Relaxed structures: P-6m2 MoP(0001) on R-3m NaErS2(10-14)

10 cells of MoP(0001) on 3 of NaErS2(10-14), with [41-50] along [3-2-1-1]; the film is strained by +3.8% and −0.4% in the plane and −0.9% along its normal. The learned potential PET-MAD placed the film on the substrate, for up to three pairs of terminations. DFT then relaxed up to 6 Å on each side of the interface, with the rest of the substrate held and the rest of the film rigid, and the same atoms of each slab alone.

The interface (21 Er, 40 Mo, 21 Na, 40 P and 42 S atoms), relaxed in r2SCAN+rVV10:
164
Lattice="3.914 7.9543 0 -7.828 7.9543 0 0 0 44.8" pbc="T T F"
S -5.868 6.401 7.263
S -1.954 6.401 7.263
S 1.96 6.401 7.263
Na -3.911 4.329 7.389
Na 0.003 4.329 7.389
Na -3.911 12.283 7.389
S -1.956 2.152 7.47
S -5.87 10.106 7.47
S -1.956 10.106 7.47
Er 0.001 0.222 7.557
Er -3.913 8.177 7.557
Er 0.001 8.177 7.557
S 0 0.381 10.202
Er -1.957 2.307 10.203
Na -5.872 6.241 10.195
Na -1.958 6.241 10.195
Na 1.956 6.241 10.195
S -3.914 8.335 10.202
S 0 8.335 10.202
Er -5.871 10.262 10.203
Er -1.957 10.262 10.203
S -3.915 4.182 10.295
S -0.001 4.182 10.295
S -3.915 12.136 10.295
Na 0 0.251 13.049
S -1.957 2.354 12.97
Er -3.914 4.228 13.049
Er 0 4.228 13.049
Na -3.914 8.205 13.049
Na 0 8.205 13.049
S -5.871 10.308 12.97
S -1.957 10.308 12.97
Er -3.914 12.182 13.049
S -5.871 6.102 13.128
S -1.957 6.102 13.128
S 1.957 6.102 13.128
Na -1.957 2.177 15.839
S -3.914 4.28 15.759
S 0 4.28 15.759
Er -5.871 6.154 15.839
Er -1.957 6.154 15.839
Er 1.957 6.154 15.839
Na -5.871 10.131 15.839
Na -1.957 10.131 15.839
S -3.914 12.234 15.759
S 0 0.073 15.918
S -3.914 8.028 15.918
S 0 8.028 15.918
S -5.871 6.206 18.549
S -1.957 6.206 18.549
S 1.957 6.206 18.549
Er 0 0.125 18.628
Na -3.914 4.103 18.628
Na 0 4.103 18.628
Er -3.914 8.08 18.628
Er 0 8.08 18.628
Na -3.914 12.057 18.628
S -1.957 1.999 18.707
S -5.871 9.954 18.707
S -1.957 9.954 18.707
S 0.029 0.169 21.313
S 0.004 8.149 21.326
S -3.896 8.165 21.341
Er -1.928 2.088 21.44
Na -5.845 6.017 21.43
Na -1.951 6.028 21.429
Na 1.98 6.024 21.376
Er -1.93 10.032 21.399
S 0.035 3.96 21.453
Er -5.866 10.044 21.457
S -3.884 11.872 21.494
S 0.008 11.877 21.504
Na -3.985 7.885 24.012
Na -7.752 7.968 23.983
Na 0.054 7.991 23.984
S -1.843 2.011 24.108
Er -3.823 4.046 24.237
Er -0.085 4.024 24.163
Er -3.87 11.953 24.197
S -5.882 10.111 24.326
S -1.913 6.019 24.378
S -2.008 13.863 24.384
S -1.869 9.973 24.584
S 2.024 5.818 24.775
Mo -0.791 1.633 26.513
Mo 1.693 3.877 26.484
Mo -2.196 7.842 26.536
Mo -3.837 14.115 26.503
Mo -1.658 4.802 26.591
Mo -4.801 5.539 26.613
Mo 0.852 6.989 26.65
Mo -5.516 8.783 26.571
Mo -0.115 10.179 26.58
Mo -2.955 10.952 26.663
P -4.112 7.37 27.95
P -7.311 8.117 27.916
P -0.227 3.393 27.961
P -3.415 4.11 28.009
P 1.374 8.911 27.965
P -4.876 10.478 28.043
P 2.18 5.703 28.087
P -0.98 6.506 28.068
P -2.57 12.838 28.083
P -1.762 9.626 28.163
Mo -0.736 1.515 29.622
Mo 1.593 3.86 29.631
Mo -5.454 8.648 29.64
Mo -3.853 14.246 29.641
Mo -1.549 4.665 29.652
Mo -4.651 5.502 29.662
Mo 0.838 7.08 29.665
Mo -2.324 7.828 29.664
Mo 0.064 10.243 29.663
Mo -3.096 11.029 29.687
P -0.217 3.33 31.21
P -3.348 4.136 31.224
P 2.147 5.715 31.207
P -0.983 6.501 31.22
P -4.139 7.318 31.218
P -7.261 8.116 31.206
P 1.377 8.899 31.209
P -1.768 9.687 31.23
P -4.919 10.476 31.214
P -2.549 12.882 31.219
Mo -0.742 1.499 32.786
Mo 1.606 3.886 32.786
Mo -1.525 4.681 32.786
Mo -4.656 5.476 32.786
Mo 0.823 7.067 32.786
Mo -2.308 7.863 32.786
Mo -5.439 8.658 32.786
Mo 0.041 10.249 32.786
Mo -3.091 11.044 32.786
Mo -3.873 14.226 32.786
P -0.214 3.34 34.364
P -3.346 4.136 34.364
P 2.134 5.727 34.364
P -0.997 6.522 34.364
P -4.128 7.318 34.364
P -7.26 8.113 34.364
P 1.351 8.908 34.364
P -1.78 9.704 34.364
P -4.911 10.499 34.364
P -2.563 12.886 34.364
Mo -0.742 1.495 35.943
Mo 1.607 3.881 35.943
Mo -1.524 4.677 35.943
Mo -4.656 5.472 35.943
Mo 0.824 7.063 35.943
Mo -2.307 7.859 35.943
Mo -5.438 8.654 35.943
Mo 0.041 10.245 35.943
Mo -3.09 11.04 35.943
Mo -3.873 14.222 35.943
P -0.211 3.332 37.497
P -3.342 4.128 37.497
P 2.137 5.719 37.497
P -0.994 6.514 37.497
P -4.125 7.309 37.497
P -7.256 8.105 37.497
P 1.354 8.9 37.497
P -1.777 9.696 37.497
P -4.908 10.491 37.497
P -2.559 12.877 37.497

The strained slab of P-6m2 MoP(0001) alone (40 Mo and 40 P atoms), relaxed in r2SCAN+rVV10:
80
Lattice="3.914 7.9543 0 -7.828 7.9543 0 0 0 24" pbc="T T F"
Mo -0.707 1.514 6.59
Mo 1.641 3.9 6.59
Mo -1.49 4.696 6.59
Mo -4.621 5.491 6.59
Mo 0.858 7.082 6.59
Mo -2.273 7.877 6.59
Mo -5.404 8.673 6.59
Mo 0.075 10.264 6.59
Mo -3.056 11.059 6.59
Mo -3.838 14.241 6.59
P -0.17 3.333 7.961
P -3.301 4.128 7.961
P 2.179 5.719 7.961
P -0.953 6.515 7.961
P -4.084 7.31 7.961
P -7.215 8.106 7.961
P 1.396 8.901 7.961
P -1.735 9.697 7.961
P -4.867 10.492 7.961
P -2.518 12.878 7.961
Mo -0.703 1.503 9.62
Mo 1.646 3.89 9.62
Mo -1.486 4.685 9.62
Mo -4.617 5.48 9.62
Mo 0.863 7.071 9.62
Mo -2.268 7.867 9.62
Mo -5.4 8.662 9.62
Mo 0.08 10.253 9.62
Mo -3.051 11.049 9.62
Mo -3.834 14.23 9.62
P -0.168 3.337 11.171
P -3.3 4.132 11.171
P 2.18 5.723 11.171
P -0.951 6.519 11.171
P -4.082 7.314 11.171
P -7.213 8.109 11.171
P 1.397 8.905 11.171
P -1.734 9.7 11.171
P -4.865 10.496 11.171
P -2.517 12.882 11.171
Mo -0.702 1.503 12.751
Mo 1.646 3.889 12.751
Mo -1.485 4.684 12.751
Mo -4.616 5.48 12.751
Mo 0.863 7.071 12.751
Mo -2.268 7.866 12.751
Mo -5.399 8.662 12.751
Mo 0.08 10.252 12.751
Mo -3.051 11.048 12.751
Mo -3.834 14.23 12.751
P -0.175 3.344 14.329
P -3.306 4.139 14.329
P 2.174 5.73 14.329
P -0.958 6.526 14.329
P -4.089 7.321 14.329
P -7.22 8.116 14.329
P 1.391 8.912 14.329
P -1.74 9.707 14.329
P -4.872 10.503 14.329
P -2.523 12.889 14.329
Mo -0.702 1.498 15.909
Mo 1.647 3.885 15.909
Mo -1.485 4.68 15.909
Mo -4.616 5.476 15.909
Mo 0.864 7.067 15.909
Mo -2.267 7.862 15.909
Mo -5.399 8.657 15.909
Mo 0.081 10.248 15.909
Mo -3.05 11.044 15.909
Mo -3.833 14.226 15.909
P -0.171 3.336 17.462
P -3.303 4.131 17.462
P 2.177 5.722 17.462
P -0.954 6.517 17.462
P -4.085 7.313 17.462
P -7.216 8.108 17.462
P 1.394 8.904 17.462
P -1.737 9.699 17.462
P -4.868 10.495 17.462
P -2.52 12.881 17.462

The interface (21 Er, 40 Mo, 21 Na, 40 P and 42 S atoms), relaxed in r2SCAN+rVV10:
164
Lattice="3.914 7.9543 0 -7.828 7.9543 0 0 0 44.8" pbc="T T F"
S -5.868 6.401 7.004
S -1.954 6.401 7.004
S 1.96 6.401 7.004
Na -3.911 4.329 7.13
Na 0.003 4.329 7.13
Na -3.911 12.283 7.13
S -1.956 2.152 7.211
S -5.87 10.106 7.211
S -1.956 10.106 7.211
Er 0.001 0.222 7.298
Er -3.913 8.177 7.298
Er 0.001 8.177 7.298
S 0 0.381 9.943
Er -1.957 2.307 9.944
Na -5.872 6.241 9.936
Na -1.958 6.241 9.936
Na 1.956 6.241 9.936
S -3.914 8.335 9.943
S 0 8.335 9.943
Er -5.871 10.262 9.944
Er -1.957 10.262 9.944
S -3.915 4.182 10.036
S -0.001 4.182 10.036
S -3.915 12.136 10.036
S -1.957 2.354 12.711
S -5.871 10.308 12.711
S -1.957 10.308 12.711
Na 0 0.251 12.79
Er -3.914 4.228 12.79
Er 0 4.228 12.79
Na -3.914 8.205 12.79
Na 0 8.205 12.79
Er -3.914 12.182 12.79
S -5.871 6.102 12.87
S -1.957 6.102 12.87
S 1.957 6.102 12.87
S -3.914 4.28 15.501
S 0 4.28 15.501
S -3.914 12.234 15.501
Na -1.957 2.177 15.58
Er -5.871 6.154 15.58
Er -1.957 6.154 15.58
Er 1.957 6.154 15.58
Na -5.871 10.131 15.58
Na -1.957 10.131 15.58
S 0 0.073 15.659
S -3.914 8.028 15.659
S 0 8.028 15.659
S -5.871 6.206 18.29
S -1.957 6.206 18.29
S 1.957 6.206 18.29
Er 0 0.125 18.369
S -1.957 1.999 18.448
Na -3.914 4.103 18.369
Na 0 4.103 18.369
Er -3.914 8.08 18.369
Er 0 8.08 18.369
S -5.871 9.954 18.448
S -1.957 9.954 18.448
Na -3.914 12.057 18.369
S -0.008 0.172 21.073
Na -5.869 6.012 21.142
Na -1.943 6.039 21.101
Na 1.963 6.015 21.097
S -3.889 8.137 21.088
S -0.001 8.118 21.095
Er -1.951 2.069 21.17
Er -5.858 10.001 21.191
Er -1.955 10.026 21.165
S -3.874 3.948 21.255
S -3.946 11.881 21.368
S 0.011 3.966 21.452
S 1.892 9.983 23.788
S -1.945 13.693 23.844
S -5.825 9.949 23.863
S -1.898 9.995 23.857
Er -0.045 11.895 24
Na -3.839 15.785 23.98
Na -3.949 7.86 24.148
Na 0.04 7.942 24.106
Er -0.017 3.653 24.187
Er -3.779 11.825 24.161
S -1.8 5.82 24.728
S 1.881 5.584 24.762
P -0.76 2.967 26.835
P -4.675 6.938 26.833
P 0.835 8.563 26.802
P 0.026 11.714 26.83
P -3.069 12.572 26.838
P -3.882 15.722 26.81
P 1.676 5.416 26.898
P -1.583 6.072 26.885
P -2.272 9.328 26.916
P -5.43 10.137 26.925
Mo 1.073 3.533 28.393
Mo -2.08 4.28 28.409
Mo 0.288 6.742 28.355
Mo -2.856 7.487 28.387
Mo -5.978 8.289 28.386
Mo 2.638 9.099 28.393
Mo -0.474 9.885 28.407
Mo -3.601 10.689 28.388
Mo -1.283 13.081 28.395
Mo -4.369 13.903 28.406
P -0.736 2.971 29.988
P 1.607 5.378 29.952
P -1.53 6.152 29.959
P -4.662 6.961 29.989
P 0.823 8.543 29.986
P -2.307 9.335 29.982
P -5.437 10.142 29.966
P 0.024 11.725 29.994
P -3.089 12.523 29.994
P -3.872 15.726 29.995
Mo 1.078 3.533 31.54
Mo -2.057 4.321 31.54
Mo 0.289 6.705 31.532
Mo -2.84 7.5 31.543
Mo -5.967 8.309 31.546
Mo 2.637 9.096 31.546
Mo -0.495 9.886 31.546
Mo -3.625 10.685 31.545
Mo -1.275 13.076 31.546
Mo -4.41 13.869 31.541
P -0.743 2.976 33.118
P 1.606 5.362 33.118
P -1.525 6.158 33.118
P -4.657 6.953 33.118
P 0.823 8.544 33.118
P -2.308 9.34 33.118
P -5.439 10.135 33.118
P 0.04 11.726 33.118
P -3.091 12.521 33.118
P -3.874 15.703 33.118
Mo 1.077 3.524 34.683
Mo -2.054 4.32 34.683
Mo 0.295 6.706 34.683
Mo -2.837 7.501 34.683
Mo -5.968 8.297 34.683
Mo 2.643 9.092 34.683
Mo -0.488 9.888 34.683
Mo -3.619 10.683 34.683
Mo -1.271 13.07 34.683
Mo -4.402 13.865 34.683
P -0.738 2.977 36.336
P 1.61 5.364 36.336
P -1.521 6.159 36.336
P -4.652 6.955 36.336
P 0.828 8.546 36.336
P -2.304 9.341 36.336
P -5.435 10.136 36.336
P 0.045 11.727 36.336
P -3.086 12.523 36.336
P -3.869 15.704 36.336
Mo 1.075 3.541 37.739
Mo -2.056 4.337 37.739
Mo 0.293 6.723 37.739
Mo -2.839 7.518 37.739
Mo -5.97 8.314 37.739
Mo 2.641 9.109 37.739
Mo -0.49 9.905 37.739
Mo -3.621 10.7 37.739
Mo -1.273 13.086 37.739
Mo -4.404 13.882 37.739

The strained slab of P-6m2 MoP(0001) alone (40 Mo and 40 P atoms), relaxed in r2SCAN+rVV10:
80
Lattice="3.914 7.9543 0 -7.828 7.9543 0 0 0 24" pbc="T T F"
P -0.739 3.003 6.565
P 1.609 5.39 6.564
P -1.522 6.185 6.565
P -4.653 6.981 6.564
P 0.826 8.572 6.564
P -2.305 9.367 6.564
P -5.436 10.162 6.564
P 0.043 11.753 6.564
P -3.088 12.549 6.564
P -3.871 15.73 6.564
Mo 1.08 3.553 8.091
Mo -2.051 4.348 8.091
Mo 0.298 6.735 8.091
Mo -2.834 7.53 8.091
Mo -5.965 8.325 8.091
Mo 2.646 9.121 8.091
Mo -0.485 9.916 8.091
Mo -3.617 10.712 8.091
Mo -1.268 13.098 8.091
Mo -4.399 13.893 8.091
P -0.737 3.005 9.708
P 1.611 5.391 9.708
P -1.52 6.186 9.708
P -4.651 6.982 9.708
P 0.828 8.573 9.708
P -2.303 9.368 9.708
P -5.434 10.164 9.708
P 0.046 11.754 9.708
P -3.086 12.55 9.708
P -3.868 15.732 9.708
Mo 1.08 3.554 11.261
Mo -2.051 4.349 11.261
Mo 0.297 6.735 11.261
Mo -2.834 7.531 11.261
Mo -5.965 8.326 11.261
Mo 2.646 9.122 11.261
Mo -0.486 9.917 11.261
Mo -3.617 10.713 11.261
Mo -1.268 13.099 11.261
Mo -4.4 13.894 11.261
P -0.736 3.003 12.841
P 1.613 5.389 12.841
P -1.519 6.185 12.841
P -4.65 6.98 12.841
P 0.83 8.571 12.841
P -2.301 9.367 12.841
P -5.433 10.162 12.841
P 0.047 11.753 12.841
P -3.084 12.548 12.841
P -3.867 15.73 12.841
Mo 1.084 3.551 14.405
Mo -2.047 4.347 14.405
Mo 0.301 6.733 14.405
Mo -2.83 7.528 14.405
Mo -5.961 8.324 14.405
Mo 2.65 9.119 14.405
Mo -0.481 9.915 14.405
Mo -3.613 10.71 14.405
Mo -1.264 13.096 14.405
Mo -4.395 13.892 14.405
P -0.731 3.004 16.059
P 1.617 5.391 16.059
P -1.514 6.186 16.059
P -4.645 6.981 16.059
P 0.834 8.572 16.059
P -2.297 9.368 16.059
P -5.428 10.163 16.059
P 0.052 11.754 16.059
P -3.08 12.55 16.059
P -3.862 15.731 16.059
Mo 1.082 3.568 17.462
Mo -2.049 4.364 17.462
Mo 0.299 6.75 17.462
Mo -2.832 7.545 17.462
Mo -5.963 8.341 17.462
Mo 2.648 9.136 17.462
Mo -0.483 9.932 17.462
Mo -3.615 10.727 17.462
Mo -1.266 13.113 17.462
Mo -4.397 13.909 17.462
